Relaxed structures: amorphous SiO2/HfO2 with an oxide layer of 75% Mg and 25% In

Each slab has the added oxide between SiO2 below and HfO2 above. Learned potentials melted, quenched and relaxed it. DFT then relaxed only its middle, for up to 12 steps.

A slab (Hf24In2Mg6O105Si24), relaxed in r2SCAN:
161
Lattice="10.5 0 0 0 10.5 0 0 0 28" pbc="T T F"
O 8.869 8.301 5.126
O 10.175 5.834 5.247
O 0.759 0.532 5.383
O 0.396 3.266 5.428
O 6.502 7.397 5.373
O 6.655 10.052 5.376
O 6.299 2.237 5.512
O 8.28 4 5.527
O 0.887 8.255 5.687
Si 10.03 7.358 5.813
Si 7.415 8.677 5.77
Si 9.808 4.388 5.921
O 5.803 4.938 5.925
Si 6.811 3.659 6.119
Si 0.844 1.93 6.233
Si 6.358 0.833 6.357
Si 0.954 9.727 6.369
Si 6.037 6.415 6.568
O 2.39 1.992 6.797
O 2.43 9.941 7.037
O 4.859 0.7 7.073
O 4.779 7.23 7.21
O 7.738 0.859 7.255
O 10.222 1.77 7.433
O 9.678 7.114 7.377
O 7.6 8.695 7.412
O 10.159 9.803 7.391
Si 3.263 0.778 7.507
O 9.866 4.404 7.536
O 6.827 3.411 7.715
O 7.197 6.24 7.727
Si 9.21 0.554 7.902
Si 8.287 7.394 8.145
O 2.878 5.903 8.277
O 4.265 3.652 8.534
Si 3.914 7.117 8.553
O 1.515 3.827 8.897
Si 5.848 3.956 8.944
Si 0.073 4.508 8.919
O 3.202 1.029 9.074
Si 2.985 4.468 9.106
O 9.158 0.376 9.486
O 5.407 5.511 9.678
O 8.386 7.559 9.684
O 3.923 8.126 9.695
O 9.865 5.161 10.077
O 6.564 3.24 10.176
O 1.742 9.864 10.455
Si 2.845 0.548 10.57
O 3.229 4.614 10.717
O 1.083 7.127 10.821
Mg 9.557 6.9 11.001
Si 9.042 10.391 11.056
O 2.036 1.842 11.237
Si 4.636 5.394 11.199
O 4.201 0.031 11.265
Si 1.117 8.664 11.351
O 9.978 9.013 11.419
O 7.528 10.371 11.475
Mg 4.161 8.573 11.746
Si 6.857 3.604 11.759
O 9.975 0.981 11.852
O 8.144 4.566 11.938
O 0.092 3.501 11.991
O 4.096 6.641 11.998
Si 0.653 1.983 12.18
O 5.506 4.448 12.155
Hf 5.843 0.628 12.618
O 7.006 2.272 12.553
O 2.103 8.465 12.647
In 1.979 6.303 12.725
Si 9.553 4.473 12.756
O 10.149 6.017 12.89
O 5.707 9.031 12.975
Mg 2.972 2.955 13.073
O 4.257 1.622 13.299
O 1.303 1.935 13.622
O 7.677 7.162 13.751
O 2.409 4.657 13.87
Si 6.848 8.521 14.048
O 7.986 9.738 14.201
O 9.213 4.21 14.313
O 6.16 0.844 14.705
Hf 9.094 6.383 14.947
Si 7.7 0.567 15.125
Mg 4.021 0.784 15.119
Mg 0.635 0.983 15.132
O 9 1.538 15.109
O 2.28 10.268 15.241
O 6.087 8.383 15.458
O 9.735 8.056 15.611
In 2.276 3.912 16.08
O 3.823 2.32 16.345
O 0.618 2.647 16.34
Hf 9.135 3.444 16.27
O 0.189 5.316 16.401
O 7.986 5.503 16.403
O 3.991 4.939 16.641
O 7.6 0.032 16.713
O 7.262 2.837 16.677
O 0.35 0.072 16.848
Mg 5.431 3.591 16.956
Hf 2.174 9.338 16.963
O 4.166 10.15 16.978
O 2.821 7.47 17.191
Hf 5.929 9.099 17.289
Hf 9.394 9.192 17.27
O 7.831 8.11 17.846
O 0.43 8.173 18.006
O 9.266 2.568 18.188
Hf 0.497 6.211 18.207
Hf 3.932 6.162 18.184
O 5.493 7.456 18.216
Hf 3.865 1.368 18.27
Hf 0.517 1.515 18.329
Hf 7.407 1.504 18.338
Hf 7.365 6.223 18.271
O 5.571 2.371 18.504
O 2.226 2.496 18.475
O 5.775 5.038 18.678
O 2.206 10.435 18.711
O 9.177 0.044 18.826
O 2.153 5.289 18.791
O 9.213 5.45 18.789
O 5.965 10.427 18.812
O 0.46 1.16 20.423
O 3.963 1.155 20.422
O 7.468 1.159 20.426
O 0.463 6.411 20.435
O 3.965 6.406 20.431
O 7.471 6.408 20.43
O 0.467 3.883 20.631
O 3.963 3.879 20.62
O 7.468 3.882 20.625
O 0.467 9.13 20.622
O 3.968 9.128 20.617
O 7.471 9.131 20.62
Hf 2.216 4.997 20.918
Hf 5.716 4.997 20.912
Hf 9.217 5 20.919
Hf 2.218 10.246 20.902
Hf 5.719 10.246 20.906
Hf 9.219 10.25 20.909
Hf 0.465 2.408 22.013
Hf 3.964 2.408 22.008
Hf 7.466 2.411 22.012
Hf 0.468 7.664 22.017
Hf 3.969 7.662 22.012
Hf 7.47 7.662 22.013
O 2.213 1.115 22.373
O 5.715 1.115 22.378
O 9.215 1.117 22.383
O 2.217 3.557 22.445
O 5.712 3.557 22.435
O 9.215 3.559 22.445
O 2.218 6.369 22.389
O 5.721 6.366 22.383
O 9.217 6.37 22.393
O 2.221 8.811 22.436
O 5.719 8.809 22.434
O 9.219 8.813 22.44

A slab (Hf24In2Mg6O105Si24), relaxed in r2SCAN:
161
Lattice="10.5 0 0 0 10.5 0 0 0 28" pbc="T T F"
O 4.819 0.511 5.117
O 2.461 5.691 5.281
O 5.513 8.206 5.269
O 2.208 0.648 5.445
O 7.657 6.452 5.422
O 1.726 8.403 5.384
O 7.354 10.024 5.385
O 10.147 10.12 5.357
O 3.628 3.132 5.471
O 5.112 5.533 5.458
O 10.402 6.494 5.651
Si 5.764 9.775 5.713
Si 3.611 1.467 5.794
Si 3.704 4.766 5.884
Si 6.106 6.777 5.861
Si 1.471 6.856 5.919
Si 1.202 9.896 5.864
Si 8.765 9.824 6.202
Si 8.962 6.721 6.393
O 8.879 8.307 6.798
O 5.441 9.821 7.32
O 8.666 0.412 7.392
O 3.866 1.414 7.394
O 8.414 3.063 7.539
O 3.632 4.993 7.504
O 1.766 6.825 7.528
O 6.324 6.992 7.466
O 1.096 9.805 7.468
O 8.94 5.704 7.673
Si 5.03 0.634 8.211
Si 7.987 1.631 8.188
O 6.371 1.542 8.261
Si 3.048 6.274 8.349
Si 8.961 4.293 8.469
O 4.09 7.516 8.547
O 0.04 3.918 8.83
Si 5.618 7.266 8.901
O 1.176 1.427 9.033
Si 1.413 10.282 8.975
O 2.823 9.562 9.428
O 8.961 1.76 9.616
O 5.782 5.841 9.645
Si 0.071 2.451 9.697
O 4.786 0.464 9.78
O 8.069 4.445 9.816
O 2.563 5.77 9.788
O 5.673 8.559 9.898
O 0.24 9.7 9.933
Si 4.278 9.496 10.267
Si 6.748 4.966 10.618
O 5.855 3.741 11.216
O 0.41 2.661 11.255
Si 2.46 5.501 11.391
Si 0.561 9.899 11.519
O 3.2 4.022 11.659
O 7.214 5.973 11.748
O 1.875 0.252 11.783
O 0.917 5.391 11.836
O 4.117 9.38 11.839
Mg 9.185 6.535 11.883
Mg 8.412 1.185 12.101
Mg 2.272 2.09 12.165
O 3.387 6.604 12.159
O 0.69 8.386 12.171
O 6.927 10.349 12.314
Si 4.656 3.582 12.355
O 9.846 10.494 12.399
O 4.325 2.042 12.635
O 8.584 8.194 12.587
Mg 5.372 6.422 12.689
Mg 2.643 8.375 12.684
Mg 5.05 0.266 12.954
In 10.484 3.877 13.088
Si 7.231 8.935 13.086
O 8.882 2.486 13.511
O 9.405 5.607 13.493
O 6.015 7.99 13.482
O 5.017 4.613 13.572
Hf 10.084 8.999 13.937
O 1.686 2.932 13.993
O 1.823 8.973 14.35
O 7.922 9.4 14.56
O 5.51 0.055 14.793
O 7.328 4.43 14.861
O 0.042 10.493 15.223
O 2.6 0.88 15.348
Hf 8.763 5.876 15.327
Si 2.458 2.511 15.374
O 9.986 7.585 15.383
Si 1.6 10.134 15.449
Hf 8.368 2.719 15.456
Si 6.844 10.236 15.541
O 3.946 3.098 15.561
O 9.886 4.228 15.598
Hf 5.44 4.362 15.773
O 7.769 0.908 16.077
O 4.399 5.879 16.617
O 7.104 6.215 16.741
O 1.711 2.856 16.822
O 6.7 3.146 16.856
O 1.758 9.334 16.89
O 6.594 9.273 16.878
O 1.547 5.926 17.13
In 5.497 7.542 17.143
O 9.341 2.503 17.324
Hf 0.414 7.693 17.311
O 9.564 6.074 17.417
Hf 0.119 4.188 17.577
O 9.436 8.811 18.075
O 3.937 0.754 18.306
O 3.904 7.865 18.411
O 3.94 4.093 18.498
Hf 3.015 5.848 18.462
Hf 2.863 2.423 18.605
Hf 7.746 2.716 18.556
Hf 7.757 9.52 18.6
Hf 7.921 5.887 18.665
Hf 2.786 9.698 18.661
O 9.147 4.269 18.997
O 1.518 0.792 19.127
O 7.072 0.854 19.066
O 1.469 4.218 19.104
O 6.662 4.416 19.121
O 6.854 7.748 19.062
O 1.403 7.838 19.074
O 2.682 2.552 20.724
O 7.934 2.552 20.742
O 2.677 6.051 20.724
O 7.93 6.056 20.741
O 2.683 9.565 20.725
O 7.938 9.562 20.742
O 0.152 2.552 20.929
O 5.408 2.554 20.934
O 0.149 6.051 20.925
O 5.404 6.056 20.928
O 0.155 9.554 20.93
O 5.41 9.557 20.933
Hf 1.27 0.804 21.211
Hf 6.524 0.805 21.228
Hf 1.266 4.302 21.208
Hf 6.52 4.305 21.224
Hf 1.264 7.803 21.207
Hf 6.519 7.805 21.225
Hf 9.186 2.55 22.325
Hf 3.929 2.554 22.315
Hf 3.928 6.054 22.312
Hf 9.184 6.05 22.324
Hf 3.932 9.557 22.313
Hf 9.188 9.552 22.325
O 2.638 0.809 22.686
O 5.078 0.804 22.747
O 7.892 0.804 22.704
O 10.336 0.801 22.745
O 2.635 4.305 22.681
O 5.074 4.307 22.742
O 7.888 4.303 22.698
O 10.331 4.301 22.743
O 2.635 7.806 22.676
O 5.074 7.804 22.744
O 7.889 7.805 22.698
O 10.332 7.798 22.74

A slab (Hf24In2Mg6O105Si24), relaxed in r2SCAN:
161
Lattice="10.5 0 0 0 10.5 0 0 0 28" pbc="T T F"
O 3.032 5.545 5.181
O 1.016 7.548 5.215
O 3.666 2.724 5.257
O 10.329 9.98 5.406
O 8.821 7.913 5.482
O 4.324 0.111 5.642
O 6.169 8.656 5.605
O 1.853 0.997 5.788
O 6.963 6.157 5.845
O 3.54 8.05 5.843
O 9.912 2.078 5.902
Si 3.625 4.202 5.947
Si 2.386 6.914 5.862
Si 10.304 8.427 5.884
Si 3.38 1.358 6.109
Si 7.364 7.682 6.149
Si 0.332 0.782 6.224
Si 4.714 9.126 6.186
O 7.902 3.769 6.334
O 5.187 4.408 6.314
O 10.488 4.592 6.626
Si 6.7 4.818 6.691
Si 9.413 3.357 6.769
O 2.556 3.998 7.17
O 1.871 6.428 7.346
O 10.494 8.426 7.514
Si 1.29 4.928 7.582
O 3.558 1.579 7.716
O 7.48 7.823 7.748
O 0.295 0.471 7.827
O 4.841 9.188 7.788
O 9.469 2.91 8.33
O 6.757 5.049 8.303
Si 10.331 9.633 8.603
O 4.723 3.605 8.93
O 8.765 9.854 8.88
Si 3.982 2.173 9.135
O 0.75 4.661 9.095
Si 7.704 8.676 9.083
O 4.686 6.262 9.248
Si 4.917 9.739 9.315
Si 5.552 4.887 9.355
O 4.707 0.806 9.703
Si 10.105 3.625 9.653
O 6.441 9.427 9.72
O 2.767 2.641 10.049
O 0.551 9.265 10.027
O 8.201 7.596 10.176
O 3.983 8.699 10.172
O 0.25 2.499 10.612
O 9.008 4.38 10.597
Si 4.407 7.176 10.559
O 6.025 4.661 10.873
O 1.949 0.542 11.214
Si 1.732 2.139 11.162
O 5.822 7.264 11.387
O 3.345 6.372 11.471
Si 1.001 9.777 11.533
Si 7.43 7.429 11.576
Si 8.679 4.706 12.158
O 8.202 6.234 12.338
O 4.922 2.73 12.431
Si 5.733 4.087 12.37
O 7.475 8.691 12.543
O 1.927 8.768 12.481
O 10.284 10.187 12.5
O 2.031 2.738 12.614
O 7.358 3.846 12.797
Si 3.602 6.249 13.092
O 9.845 4.272 13.174
O 4.331 10.218 13.213
O 4.899 5.214 13.252
Mg 5.728 8.884 13.363
O 4.121 7.757 13.483
Si 3.033 9.31 13.627
Mg 8.82 9.448 13.578
Hf 3.732 1.811 13.822
O 2.22 5.87 13.88
Mg 8.781 2.807 14.02
O 2.248 0.309 14.119
O 8.486 0.838 14.077
Mg 1.349 3.906 14.061
In 0.288 0.521 14.611
Mg 1.138 7.396 14.738
O 5.327 1.624 14.999
O 10.137 8.93 15.03
O 2.843 3.004 15.104
O 2.65 8.609 15.106
O 6.621 9.357 15.062
O 10.455 2.543 15.19
Hf 7.024 0.827 15.434
O 7.792 2.808 15.703
O 1.024 4.68 16.809
O 1.024 7.425 16.787
O 8.392 10.367 16.841
Mg 2.897 3.473 16.983
Hf 9.819 3.508 16.959
O 4.811 4.359 17.035
O 8.207 4.947 16.963
O 8.285 7.647 17.003
In 6.45 8.577 16.973
O 4.579 9.588 17.032
O 1.177 10.101 16.982
Hf 2.724 8.709 17.076
Hf 6.673 3.535 17.224
Hf 9.922 8.76 17.175
O 6.195 1.52 17.592
O 0.391 2.276 18.026
O 3.159 1.749 18.097
O 3.173 7.022 18.074
O 8.355 2.625 18.226
O 6.182 6.987 18.265
Hf 1.145 5.934 18.378
Hf 4.653 0.48 18.484
Hf 4.643 5.683 18.537
Hf 8.266 6.193 18.51
Hf 8.113 0.738 18.593
Hf 1.373 0.787 18.583
O 10.024 7.297 18.735
O 9.94 4.767 18.929
O 9.91 10.109 18.947
O 2.838 4.644 18.986
O 6.484 4.568 19.038
O 2.922 9.791 19
O 6.5 9.924 19.004
O 1.186 0.576 20.65
O 4.694 0.578 20.645
O 4.692 5.823 20.646
O 8.188 5.822 20.65
O 8.197 0.572 20.654
O 1.183 5.824 20.65
O 1.187 3.299 20.839
O 4.69 3.302 20.839
O 8.187 3.295 20.839
O 8.197 8.548 20.841
O 1.191 8.551 20.841
O 4.695 8.553 20.83
Hf 2.938 4.419 21.132
Hf 6.441 4.42 21.133
Hf 9.936 4.418 21.132
Hf 2.944 9.671 21.128
Hf 6.447 9.671 21.128
Hf 9.944 9.671 21.139
Hf 1.189 1.835 22.231
Hf 4.691 1.836 22.228
Hf 8.189 1.834 22.235
Hf 1.188 7.085 22.23
Hf 4.691 7.088 22.223
Hf 8.19 7.083 22.232
O 2.945 0.547 22.596
O 6.441 0.547 22.597
O 9.944 0.546 22.611
O 2.939 5.799 22.596
O 6.441 5.797 22.602
O 9.938 5.794 22.602
O 2.938 2.987 22.659
O 6.439 2.988 22.663
O 9.938 2.986 22.659
O 2.944 8.238 22.653
O 6.439 8.239 22.654
O 9.941 8.236 22.666

A slab (Hf24In2Mg6O105Si24), relaxed in r2SCAN:
161
Lattice="10.5 0 0 0 10.5 0 0 0 28" pbc="T T F"
O 9.397 2.346 5.076
O 0.727 4.237 5.109
O 8.346 4.826 5.083
O 1.41 1.772 5.546
Si 9.644 3.925 5.478
O 10.32 10.194 5.567
O 6.551 6.678 5.689
O 3.377 3.662 5.753
Si 10.37 1.303 5.862
Si 1.814 3.294 5.956
O 2.364 9.515 6.071
Si 7.235 5.285 6.199
O 6.019 4.172 6.345
O 4.699 8.564 6.295
Si 0.819 9.331 6.522
O 4.219 6.012 6.614
Si 4.443 4.417 6.737
Si 5.361 7.169 6.681
O 0.429 7.787 6.85
O 9.6 4.135 7.065
Si 3.451 9.07 7.199
O 9.992 1.498 7.444
O 1.483 3.366 7.554
O 7.773 5.666 7.709
O 2.749 7.837 8.037
O 0.869 9.965 8.022
Si 0.24 4.218 8.183
Si 1.226 7.245 8.198
O 5.928 7.349 8.209
O 4.053 10.207 8.202
O 4.112 3.984 8.262
O 0.948 5.666 8.295
Si 10.428 0.563 8.697
Si 6.968 6.334 8.9
O 6.167 5.162 9.643
O 9.17 0.125 9.684
O 10.325 3.751 9.651
Si 4.703 4.509 9.692
O 0.815 7.826 9.674
O 0.797 1.404 9.779
O 8.016 7.086 9.829
Si 3.947 10.203 9.836
O 3.617 5.627 10.084
O 4.119 1.241 10.175
O 2.46 9.786 10.436
O 5.082 9.327 10.539
Si 0.729 2.795 10.607
O 2.324 3.11 10.806
O 4.845 3.477 10.925
Si 1.698 8.448 10.868
Si 3.718 2.359 11.223
Si 8.805 0.048 11.303
O 1.236 5.583 11.435
Si 2.762 5.875 11.413
Si 7.978 7.464 11.39
O 2.952 7.541 11.455
O 8.27 9.036 11.554
O 7.647 1.001 11.972
O 0.169 2.924 12.122
O 9.218 6.672 12.101
O 6.643 6.997 12.12
In 4.955 8.052 12.056
O 0.761 8.495 12.189
O 10.114 0.289 12.255
O 3.512 1.834 12.727
O 3.656 5.473 12.708
Mg 0.342 4.766 12.897
Si 10.277 7.468 13.014
Mg 1.666 2.325 13.271
Hf 7.311 1.45 13.884
O 1.837 4.071 14.049
O 0.429 6.382 13.989
O 4.859 8.072 14.086
O 9.672 8.505 14.114
Hf 0.085 10.325 14.129
O 6.986 3.357 14.234
Si 3.203 4.886 14.166
O 4.372 3.766 14.493
O 1.723 0.926 14.663
Mg 3.921 1.54 14.67
O 5.752 0.698 14.771
O 8.975 0.819 14.766
O 2.281 8.678 14.947
O 3.138 6.213 15.139
Si 3.619 7.828 15.123
Si 5.851 4.052 15.159
O 6.012 5.635 15.456
Mg 0.62 7.727 15.456
Mg 6.399 7.707 15.556
O 0.229 9.602 16.208
O 4.447 8.29 16.477
O 3.795 0.934 16.628
O 7.187 9.341 16.598
O 5.711 3.428 16.652
Hf 1.878 0.298 16.91
O 2.895 3.649 16.878
In 9.021 0.234 16.95
Hf 5.684 0.199 17.08
O 7.329 1.398 17.078
O 0.274 1.476 17.08
O 0.409 6.828 17.103
O 7.428 6.876 17.114
O 0.087 4.335 17.572
Hf 1.965 5.251 17.642
Hf 5.936 5.4 17.629
Mg 9.174 5.705 17.553
O 3.905 6.083 17.664
O 7.777 4.462 17.973
O 2.153 9.184 18.127
Hf 3.781 2.85 18.496
Hf 3.9 7.898 18.542
Hf 0.421 2.735 18.636
Hf 7.144 2.748 18.604
Hf 0.33 8.134 18.648
Hf 7.392 8.25 18.567
O 5.526 9.312 18.584
O 9.169 9.377 18.559
O 2.143 1.438 18.853
O 5.436 1.455 18.857
O 5.405 4.027 19.029
O 9.053 1.913 19.078
O 2.014 6.85 19.13
O 5.754 6.867 19.111
O 9.145 6.892 19.127
O 2.139 4.044 19.198
O 0.327 2.722 20.721
O 3.833 2.718 20.719
O 7.333 2.72 20.72
O 0.325 7.973 20.733
O 3.832 7.97 20.731
O 7.334 7.972 20.732
O 0.334 0.193 20.919
O 3.834 0.191 20.916
O 7.335 0.192 20.919
O 0.335 5.446 20.927
O 3.835 5.444 20.923
O 7.336 5.445 20.924
Hf 2.084 1.307 21.202
Hf 5.586 1.306 21.202
Hf 9.084 1.31 21.205
Hf 2.085 6.559 21.216
Hf 5.587 6.558 21.216
Hf 9.084 6.562 21.219
Hf 0.335 3.97 22.308
Hf 3.835 3.969 22.305
Hf 7.336 3.969 22.307
Hf 0.333 9.226 22.315
Hf 3.834 9.225 22.311
Hf 7.335 9.224 22.314
O 2.084 2.676 22.673
O 5.584 2.675 22.674
O 9.083 2.677 22.68
O 2.088 5.117 22.739
O 5.585 5.116 22.738
O 9.086 5.118 22.74
O 2.082 7.93 22.686
O 5.583 7.929 22.688
O 9.082 7.93 22.694
O 2.086 10.372 22.733
O 5.583 10.372 22.734
O 9.085 10.373 22.736

A slab (Hf24In2Mg6O105Si24), relaxed in r2SCAN:
161
Lattice="10.5 0 0 0 10.5 0 0 0 28" pbc="T T F"
O 9.19 0.723 5.086
O 6.332 1.3 5.066
O 3.861 0.31 5.229
O 1.359 10.039 5.312
O 3.289 8.157 5.492
O 3.444 5.372 5.645
Si 7.74 1.018 5.84
Si 4.929 1.329 5.919
Si 2.856 9.693 5.875
Si 10.483 0.13 5.957
O 4.402 2.863 5.999
Si 3.821 6.833 6.272
O 5.456 6.79 6.289
O 1.947 3.514 6.644
Si 3.469 4.04 6.595
O 7.414 4.981 6.559
O 7.447 10.14 6.622
O 8.003 7.577 6.655
O 0.426 1.409 6.827
O 7.867 2.301 6.827
O 9.841 3.925 6.793
O 9.927 9.384 6.831
Si 6.879 6.454 6.983
Si 0.567 2.962 7.219
Si 8.284 3.799 7.254
Si 8.409 9.022 7.26
O 5.157 0.792 7.453
O 3.045 9.826 7.505
O 3.082 6.84 7.75
O 3.98 4.497 8.1
O 5.314 8.679 8.273
Si 4.472 10.071 8.278
O 6.716 6.516 8.603
O 0.556 2.949 8.837
O 8.104 3.951 8.846
Si 3.416 5.786 8.908
O 8.279 9.181 8.852
Si 5.742 7.518 9.33
O 4.194 0.084 9.778
O 2.134 5.484 9.8
O 4.522 6.584 9.868
Si 0.289 2.718 10.427
Si 8.046 8.835 10.414
Si 8.068 4.04 10.475
O 6.582 8.036 10.615
O 0.499 1.136 10.832
O 9.282 3.015 10.872
O 3.982 4.087 10.926
O 9.382 8.062 10.93
O 6.595 3.471 10.97
O 8.334 5.45 11.133
Si 2.501 4.727 11.219
Si 3.899 10.14 11.305
O 1.343 3.594 11.351
O 3.534 8.582 11.357
O 7.75 10.088 11.37
Si 5.345 4.009 11.854
Mg 4.508 6.946 11.962
O 2.658 0.395 12.053
O 5.184 0.093 12.205
Si 1.034 0.414 12.159
O 2.747 5.899 12.299
O 0.575 9.319 12.352
O 5.717 5.509 12.453
Si 9.948 8.09 12.461
Si 6.799 0.008 12.643
Mg 7.619 6.097 12.747
Mg 2.271 7.819 12.733
O 4.889 3.059 13.063
O 7.504 1.347 13.151
O 0.506 7.068 13.267
O 8.649 7.796 13.35
O 0.594 1.089 13.554
O 3.99 7.928 13.796
O 6.566 9.434 13.855
O 8.732 5.129 14.336
Mg 4.668 9.901 14.392
O 2.664 2.699 15.03
Hf 4.742 2.892 15.005
Hf 10.262 6.233 15.013
O 6.663 6.479 14.979
Mg 7.742 8.421 15.03
In 4.557 6.522 15.103
O 5.521 1.089 15.226
In 7.632 1.351 15.153
O 6.562 3.786 15.188
Hf 1.518 1.165 15.273
O 2.872 10.192 15.312
Si 7.442 5.089 15.396
O 8.781 10.142 15.653
O 3.952 4.772 15.873
O 9.274 7.494 16.035
O 0.726 5.138 16.374
O 8.402 2.398 16.738
O 8.154 5.197 16.835
O 0.864 2.507 16.86
O 4.057 7.568 16.856
O 0.911 10.455 16.91
O 1.062 7.949 16.96
O 4.138 2.533 17.102
Hf 2.509 3.826 17.054
O 7.253 8.454 17.119
Hf 9.748 9.268 17.143
Hf 2.717 9.245 17.239
Mg 9.697 3.935 17.335
O 4.721 9.951 17.341
Si 6.11 9.29 17.904
O 2.613 5.472 18.34
Hf 7.988 6.568 18.403
O 6.601 0.218 18.494
O 9.503 0.284 18.527
Hf 4.591 1.328 18.54
O 6.134 5.78 18.487
Hf 0.899 6.639 18.512
O 2.694 0.31 18.597
Hf 0.862 1.372 18.579
Hf 7.983 1.728 18.559
Hf 4.355 6.583 18.591
O 9.735 5.538 18.68
O 9.562 8.052 18.879
O 6.141 2.643 19.035
O 9.692 2.815 19.033
O 2.397 2.868 18.961
O 2.63 8.027 19.025
O 5.776 8.239 19.078
O 0.849 1.646 20.65
O 4.345 1.647 20.652
O 7.848 1.646 20.651
O 0.849 6.897 20.654
O 4.346 6.896 20.655
O 7.845 6.898 20.655
O 0.846 4.168 20.843
O 4.347 4.168 20.848
O 7.847 4.168 20.846
O 0.846 9.418 20.846
O 4.349 9.421 20.844
O 7.846 9.418 20.849
Hf 9.597 3.05 21.135
Hf 2.596 3.05 21.136
Hf 6.096 3.051 21.136
Hf 2.597 8.301 21.139
Hf 6.095 8.299 21.141
Hf 9.597 8.3 21.14
Hf 0.847 0.385 22.232
Hf 4.348 0.385 22.233
Hf 7.847 0.384 22.234
Hf 0.847 5.634 22.233
Hf 4.346 5.634 22.237
Hf 7.847 5.634 22.235
O 2.595 1.674 22.608
O 6.098 1.668 22.603
O 9.596 1.67 22.604
O 2.596 6.925 22.611
O 6.094 6.92 22.611
O 9.597 6.921 22.609
O 2.594 4.483 22.662
O 6.098 4.479 22.665
O 9.597 4.481 22.663
O 2.598 9.734 22.661
O 6.096 9.728 22.67
O 9.597 9.73 22.666

A slab (Hf24In2Mg6O105Si24), relaxed in r2SCAN:
161
Lattice="10.5 0 0 0 10.5 0 0 0 28" pbc="T T F"
O 3.067 4.83 5.152
O 4.667 7.1 5.22
O 5.625 4.54 5.272
O 2.52 8.545 5.347
O 5.421 1.825 5.532
O 1.335 2.779 5.561
O 0.708 10.421 5.604
Si 4.436 5.567 5.666
O 0.04 7.7 5.681
O 4.965 9.688 5.664
O 9.241 5.176 5.792
O 7.597 3.036 6.031
Si 4.02 8.399 5.956
O 3.071 0.876 6.053
Si 5.995 3.208 6.136
Si 1.106 8.886 6.064
Si 1.522 1.25 6.167
Si 2.011 4.146 6.194
Si 4.64 0.647 6.298
Si 10.241 6.297 6.46
O 1.077 5.396 6.648
Si 8.636 4.002 6.761
O 4.352 5.691 7.287
O 9.753 3.099 7.503
O 2.792 3.655 7.547
O 3.855 8.33 7.586
O 1.115 1.322 7.712
O 5.402 3.393 7.661
O 1.316 8.785 7.691
O 5.012 0.699 7.882
O 7.817 4.798 7.918
O 9.558 6.74 7.879
Si 4.153 4.334 8.146
Si 10.461 2.067 8.52
Si 2.661 8.774 8.608
Si 8.626 5.834 8.847
O 9.254 1.339 9.313
O 3.175 10.139 9.332
Si 4.684 0.295 9.447
O 0.79 2.869 9.648
O 3.763 4.543 9.698
O 2.36 7.637 9.732
O 9.623 4.96 9.755
O 7.889 6.874 9.79
O 5.688 9.727 10.244
O 4.783 1.599 10.415
Si 0.028 3.956 10.553
Si 8.874 1.527 10.887
Si 2.901 4.681 11.063
O 7.31 1.506 11.168
O 1.267 4.742 11.205
Si 2.708 7.597 11.312
O 9.443 3.045 11.446
Si 7.833 7.128 11.409
O 6.205 7.363 11.493
Si 5.815 2.111 11.611
O 6.095 3.699 11.647
O 3.871 8.631 11.597
Si 5.453 8.778 11.562
O 9.665 0.378 11.652
O 3.333 6.125 11.695
O 8.499 8.551 11.869
O 3.377 3.61 12.152
O 8.375 5.918 12.249
O 1.493 8.018 12.25
Mg 7.921 4.097 12.513
Si 9.115 9.78 12.727
Mg 5.061 4.865 13.05
O 5.428 1.559 13.101
O 5.714 9.234 13.13
O 2.475 10.249 13.548
Si 1.469 9.023 13.569
O 10.394 9.453 13.649
O 8.086 0.015 13.714
In 2.339 3.185 13.857
O 6.744 4.442 14.002
Mg 4.232 0.242 14.145
O 5.25 6.683 14.207
O 8.751 2.713 14.505
Si 5.641 8.238 14.464
O 4.252 3.538 14.63
O 1.069 4.703 14.596
Mg 6.22 2.693 14.657
O 1.597 8.051 14.87
O 1.097 2.156 15.062
O 7.104 7.996 15.209
Hf 8.535 0.878 15.438
Hf 7.013 5.797 15.408
Mg 1.971 6.222 15.402
O 4.687 9.166 15.395
Hf 10.078 3.737 15.617
O 8.929 5.414 15.77
O 3.721 1.232 16.193
O 6.802 1.431 16.196
O 9.073 9.599 16.259
O 6.114 4.282 16.489
Hf 4.156 3.531 16.633
O 3.397 5.416 16.568
In 0.413 8.622 16.613
O 9.935 1.676 16.798
Hf 1.625 1.409 16.899
O 1.13 6.723 17.108
O 1.96 9.949 17.066
Hf 7.622 8.386 17.205
Hf 4.106 9.81 17.32
O 6.776 6.556 17.359
O 2.499 3.067 17.636
O 6.261 9.752 17.615
O 10.209 3.971 17.653
O 9.371 7.75 17.966
O 3.68 8.075 18.045
Hf 6.492 1.263 18.333
Hf 10.078 5.882 18.334
Hf 3.007 6.301 18.323
O 5.136 2.903 18.382
O 7.725 2.945 18.43
Hf 6.529 4.656 18.496
Hf 9.658 2.22 18.846
O 1.032 1.373 18.913
O 4.533 0.517 18.962
O 8.318 0.612 19.049
O 4.677 5.42 19.067
O 8.282 5.422 19.149
O 1.323 5.542 19.21
Mg 3.299 2.435 19.305
O 2.961 3.999 20.727
O 6.461 4 20.725
O 9.964 4.001 20.725
O 2.962 9.249 20.725
O 6.463 9.25 20.722
O 9.963 9.251 20.724
O 2.964 1.277 20.919
O 6.463 1.277 20.918
O 9.964 1.278 20.918
O 2.963 6.526 20.922
O 6.464 6.526 20.918
O 9.964 6.527 20.919
Hf 1.213 0.164 21.208
Hf 4.713 0.164 21.207
Hf 8.213 0.164 21.207
Hf 1.212 5.413 21.21
Hf 4.713 5.413 21.21
Hf 8.214 5.413 21.209
Hf 2.963 2.749 22.309
Hf 6.463 2.749 22.308
Hf 9.964 2.749 22.308
Hf 2.964 7.999 22.309
Hf 6.464 7.999 22.306
Hf 9.963 8.001 22.308
O 1.214 1.602 22.733
O 4.713 1.603 22.733
O 8.213 1.602 22.732
O 1.21 4.044 22.685
O 4.713 4.045 22.684
O 8.213 4.043 22.681
O 1.213 6.853 22.734
O 4.715 6.854 22.732
O 8.213 6.852 22.733
O 1.211 9.294 22.682
O 4.714 9.295 22.681
O 8.211 9.293 22.679
